Relaxed structures from a DFT study of B on Si's site in Si3N4 (P63/m)

They can include metastable forms, forms that only their symmetry keeps from distorting, and reference structures, such as a clean host or a free molecule. Many lattices were held, and may come from another functional. Learned potentials proposed many of the starting structures, and made any amorphous part.

A supercell with the defect (1 B, 48 N and 35 Si atoms, net moment 1 μB), relaxed in r2SCAN:
84
Lattice="3.8027 -6.5865 -5.8122 3.8027 6.5865 -5.8122 7.6055 0 5.8122" pbc="T T T"
N 10.011 -0.207 -9.44
N 6.589 2.171 -9.447
N 6.184 -1.92 -9.33
B 5.481 -1.434 -7.993
Si 10.026 -1.158 -7.988
Si 7.399 2.666 -7.996
N 6.185 -1.916 -6.653
Si 7.758 -2.639 -6.574
Si 5.193 1.115 -6.571
N 10.01 -0.205 -6.536
Si 9.824 1.522 -6.539
N 6.589 2.167 -6.547
N 3.797 -2.2 -5.166
Si 5.402 -1.503 -5.165
N 5.181 -4.623 -5.086
Si 3.596 -3.927 -5.088
N 8.59 -2.157 -5.109
Si 10 -1.151 -5.087
N 5.201 0.213 -5.091
N 12.822 0.209 -5.085
N 8.987 1.973 -5.087
Si 7.394 2.668 -5.092
N 4.792 4.426 -5.063
N 7.602 4.387 -5.088
Si 6.213 5.424 -5.077
N 11.393 -2.195 -5
Si 13.005 -1.51 -5.006
N 6.217 -1.967 -3.673
Si 6.021 -5.069 -3.631
N 7.612 -4.387 -3.631
N 10.397 -4.401 -3.62
Si 7.807 -2.667 -3.649
N 2.403 -0.214 -3.639
N 9.996 -0.201 -3.636
Si 12.801 1.113 -3.606
Si 5.176 1.17 -3.643
Si 9.824 1.53 -3.632
N 3.795 2.215 -3.636
N 6.592 2.174 -3.635
N 11.423 2.182 -3.622
Si 3.958 3.95 -3.601
N 10.029 4.607 -3.623
N 5.186 -4.617 -2.18
Si 11.237 -3.93 -2.178
N 3.802 -2.199 -2.207
N 8.641 -2.171 -2.192
N 11.512 -2.154 -2.18
Si 5.392 -1.51 -2.206
Si 2.417 -1.159 -2.178
Si 10.035 -1.131 -2.185
N 12.835 0.122 -2.183
N 5.206 0.217 -2.185
N 8.982 1.973 -2.18
Si 7.394 2.672 -2.179
N 4.83 4.412 -2.179
N 7.607 4.389 -2.151
Si 9.202 5.061 -2.152
Si 8.992 -5.431 -0.722
N 7.613 -4.386 -0.73
N 10.397 -4.401 -0.737
Si 7.817 -2.669 -0.735
N 6.229 -1.963 -0.742
N 2.404 -0.214 -0.721
N 9.997 -0.203 -0.73
Si 5.178 1.167 -0.727
Si 2.22 1.511 -0.725
Si 9.826 1.528 -0.73
N 3.796 2.212 -0.727
N 6.59 2.179 -0.72
N 11.421 2.184 -0.74
Si 11.611 3.905 -0.708
N 10.015 4.601 -0.68
N 8.616 -2.174 0.727
Si 5.395 -1.519 0.726
Si 10.016 -1.154 0.719
N 5.22 0.211 0.729
N 8.983 1.966 0.726
Si 7.398 2.664 0.733
Si 7.816 -2.684 2.188
Si 5.189 1.154 2.188
Si 9.826 1.515 2.177
N 8.613 -2.17 3.645
N 5.224 0.202 3.64
N 8.984 1.928 3.632

A supercell with the defect (1 B, 48 N and 35 Si atoms, net moment 1 μB), relaxed in HSE06:
84
Lattice="3.8027 -6.5865 -5.8122 3.8027 6.5865 -5.8122 7.6055 0 5.8122" pbc="T T T"
N 10.011 -0.206 -9.441
N 6.589 2.173 -9.449
N 6.186 -1.914 -9.327
B 5.496 -1.427 -7.992
Si 10.028 -1.158 -7.989
N 5.232 0.122 -7.994
Si 7.398 2.668 -7.996
N 6.187 -1.913 -6.656
Si 7.76 -2.639 -6.574
Si 5.193 1.115 -6.57
N 10.011 -0.205 -6.536
Si 9.823 1.522 -6.538
N 6.588 2.168 -6.548
N 3.798 -2.2 -5.181
Si 5.401 -1.504 -5.168
N 5.181 -4.623 -5.085
Si 3.595 -3.924 -5.089
N 8.591 -2.158 -5.108
Si 10.003 -1.153 -5.087
N 5.201 0.213 -5.09
N 12.821 0.209 -5.084
N 8.987 1.974 -5.086
Si 7.393 2.668 -5.092
N 4.793 4.425 -5.063
N 7.602 4.387 -5.088
Si 6.214 5.424 -5.078
N 11.394 -2.195 -4.988
Si 13.005 -1.51 -5.004
Si 7.805 -2.668 -3.651
N 6.216 -1.968 -3.675
Si 6.02 -5.069 -3.63
N 7.612 -4.388 -3.63
N 10.396 -4.403 -3.621
N 2.404 -0.214 -3.641
N 9.995 -0.2 -3.638
Si 12.801 1.114 -3.605
Si 5.175 1.17 -3.642
Si 9.825 1.532 -3.631
N 3.795 2.216 -3.635
N 6.591 2.173 -3.635
N 11.424 2.182 -3.62
Si 3.959 3.951 -3.6
N 10.029 4.607 -3.624
N 5.185 -4.617 -2.179
Si 11.234 -3.944 -2.179
N 3.802 -2.199 -2.208
N 8.638 -2.171 -2.192
N 11.515 -2.152 -2.18
Si 5.391 -1.511 -2.208
Si 2.419 -1.159 -2.179
Si 10.023 -1.124 -2.186
N 5.206 0.217 -2.184
N 8.982 1.974 -2.179
Si 7.393 2.674 -2.18
N 4.832 4.412 -2.178
N 7.608 4.389 -2.151
Si 9.202 5.058 -2.152
Si 8.988 -5.433 -0.721
N 7.612 -4.386 -0.729
N 10.396 -4.402 -0.737
Si 7.816 -2.67 -0.733
N 6.229 -1.964 -0.743
N 2.404 -0.214 -0.722
N 9.996 -0.202 -0.731
Si 5.177 1.167 -0.726
Si 2.221 1.512 -0.723
Si 9.826 1.531 -0.729
N 3.796 2.213 -0.726
N 6.591 2.179 -0.721
N 11.422 2.184 -0.74
Si 11.612 3.905 -0.707
N 10.016 4.601 -0.679
N 8.617 -2.175 0.728
Si 5.394 -1.521 0.725
Si 10.018 -1.156 0.718
N 5.219 0.21 0.73
N 8.983 1.967 0.727
Si 7.398 2.667 0.733
Si 7.817 -2.685 2.189
Si 5.186 1.152 2.188
Si 9.828 1.515 2.177
N 8.614 -2.17 3.646
N 5.222 0.201 3.641
N 8.984 1.925 3.633

A supercell with the defect (1 B, 48 N and 35 Si atoms, net moment 1 μB), relaxed in PBEsol:
84
Lattice="3.8027 -6.5865 -5.8122 3.8027 6.5865 -5.8122 7.6055 0 5.8122" pbc="T T T"
N 10.016 -0.19 -9.442
N 6.573 2.16 -9.442
N 6.171 -1.943 -9.325
B 5.417 -1.484 -7.992
Si 10.032 -1.142 -7.991
Si 7.383 2.666 -7.994
N 6.173 -1.937 -6.656
Si 7.76 -2.634 -6.574
Si 5.183 1.09 -6.575
N 10.013 -0.187 -6.541
Si 9.823 1.542 -6.54
N 6.573 2.158 -6.547
Si 5.405 -1.528 -5.156
N 5.173 -4.607 -5.084
Si 3.576 -3.923 -5.082
N 3.797 -2.2 -5.115
N 8.598 -2.149 -5.115
Si 10.01 -1.136 -5.093
N 5.195 0.195 -5.088
N 12.823 0.193 -5.087
N 8.98 1.985 -5.087
Si 7.379 2.667 -5.094
N 4.8 4.432 -5.061
N 7.601 4.387 -5.091
Si 6.22 5.439 -5.077
N 11.39 -2.193 -5.045
Si 13.006 -1.53 -5.011
N 6.234 -1.976 -3.667
Si 6.019 -5.05 -3.632
N 7.618 -4.385 -3.632
N 10.385 -4.391 -3.619
Si 7.834 -2.664 -3.643
N 2.406 -0.195 -3.634
N 10.007 -0.191 -3.639
Si 12.791 1.09 -3.601
Si 5.165 1.155 -3.643
Si 9.819 1.536 -3.633
N 3.793 2.218 -3.639
N 6.577 2.169 -3.636
N 11.425 2.179 -3.62
Si 3.959 3.956 -3.601
N 10.038 4.594 -3.624
N 5.181 -4.599 -2.181
Si 11.227 -3.88 -2.176
N 3.802 -2.199 -2.196
N 8.678 -2.171 -2.192
N 11.536 -2.147 -2.178
Si 5.401 -1.526 -2.204
Si 2.426 -1.144 -2.176
Si 10.094 -1.135 -2.185
N 12.817 0.093 -2.182
N 5.196 0.204 -2.185
N 8.974 1.982 -2.181
Si 7.379 2.673 -2.182
N 4.835 4.42 -2.181
N 7.605 4.39 -2.162
Si 9.21 5.047 -2.155
Si 8.993 -5.44 -0.723
N 7.619 -4.384 -0.73
N 10.386 -4.392 -0.736
Si 7.845 -2.666 -0.738
N 6.246 -1.972 -0.743
N 2.408 -0.198 -0.72
N 10.009 -0.193 -0.728
Si 5.167 1.154 -0.727
Si 2.206 1.529 -0.726
Si 9.818 1.535 -0.731
N 3.794 2.215 -0.73
N 6.575 2.174 -0.725
N 11.423 2.18 -0.74
Si 11.627 3.902 -0.71
N 10.024 4.584 -0.683
N 8.633 -2.169 0.73
Si 5.404 -1.534 0.724
Si 10.03 -1.141 0.724
N 5.219 0.199 0.73
N 8.973 1.978 0.724
Si 7.38 2.67 0.73
Si 7.834 -2.688 2.187
Si 5.19 1.147 2.19
Si 9.812 1.533 2.18
N 8.627 -2.168 3.645
N 5.226 0.19 3.64
N 8.97 1.941 3.633

A supercell with the defect (1 B, 48 N and 35 Si atoms, net moment 1 μB), relaxed in RPBE:
84
Lattice="3.8027 -6.5865 -5.8122 3.8027 6.5865 -5.8122 7.6055 0 5.8122" pbc="T T T"
N 10.013 -0.193 -9.441
N 6.577 2.16 -9.443
N 6.175 -1.937 -9.326
B 5.43 -1.474 -7.992
Si 10.03 -1.145 -7.99
Si 7.386 2.665 -7.995
N 6.178 -1.931 -6.655
Si 7.76 -2.633 -6.574
Si 5.186 1.094 -6.575
N 10.01 -0.19 -6.54
Si 9.822 1.538 -6.54
N 6.577 2.157 -6.547
Si 5.407 -1.522 -5.157
N 5.172 -4.613 -5.084
Si 3.579 -3.925 -5.083
N 3.797 -2.2 -5.126
N 8.595 -2.147 -5.114
Si 10.006 -1.138 -5.091
N 5.2 0.198 -5.089
N 12.827 0.196 -5.087
N 8.98 1.98 -5.087
Si 7.381 2.665 -5.094
N 4.796 4.435 -5.062
N 7.601 4.387 -5.091
Si 6.218 5.437 -5.077
N 11.39 -2.194 -5.036
Si 13.008 -1.527 -5.01
N 6.233 -1.972 -3.668
Si 6.018 -5.053 -3.632
N 7.617 -4.386 -3.632
N 10.388 -4.395 -3.619
Si 7.83 -2.664 -3.644
N 2.403 -0.198 -3.635
N 10.001 -0.193 -3.638
Si 12.793 1.093 -3.602
Si 5.168 1.158 -3.643
Si 9.819 1.535 -3.632
N 3.794 2.218 -3.638
N 6.581 2.167 -3.636
N 11.425 2.179 -3.621
Si 3.959 3.956 -3.601
N 10.038 4.599 -3.624
N 5.18 -4.605 -2.18
Si 11.228 -3.891 -2.177
N 3.802 -2.199 -2.2
N 8.67 -2.169 -2.192
N 11.532 -2.148 -2.178
Si 5.401 -1.523 -2.204
Si 2.424 -1.145 -2.177
Si 10.082 -1.134 -2.185
N 12.823 0.099 -2.182
N 5.202 0.206 -2.185
N 8.973 1.977 -2.181
Si 7.381 2.672 -2.181
N 4.834 4.421 -2.18
N 7.606 4.39 -2.159
Si 9.21 5.05 -2.155
Si 8.994 -5.439 -0.723
N 7.618 -4.384 -0.73
N 10.389 -4.395 -0.737
Si 7.84 -2.666 -0.738
N 6.245 -1.967 -0.743
N 2.405 -0.2 -0.72
N 10.003 -0.195 -0.729
Si 5.169 1.156 -0.727
Si 2.208 1.526 -0.726
Si 9.819 1.534 -0.731
N 3.794 2.215 -0.728
N 6.579 2.171 -0.724
N 11.423 2.181 -0.74
Si 11.624 3.904 -0.709
N 10.023 4.589 -0.682
N 8.627 -2.166 0.73
Si 5.404 -1.531 0.724
Si 10.026 -1.142 0.723
N 5.223 0.201 0.73
N 8.972 1.972 0.724
Si 7.382 2.667 0.73
Si 7.83 -2.686 2.187
Si 5.19 1.147 2.189
Si 9.814 1.53 2.18
N 8.622 -2.164 3.646
N 5.23 0.192 3.639
N 8.969 1.934 3.633
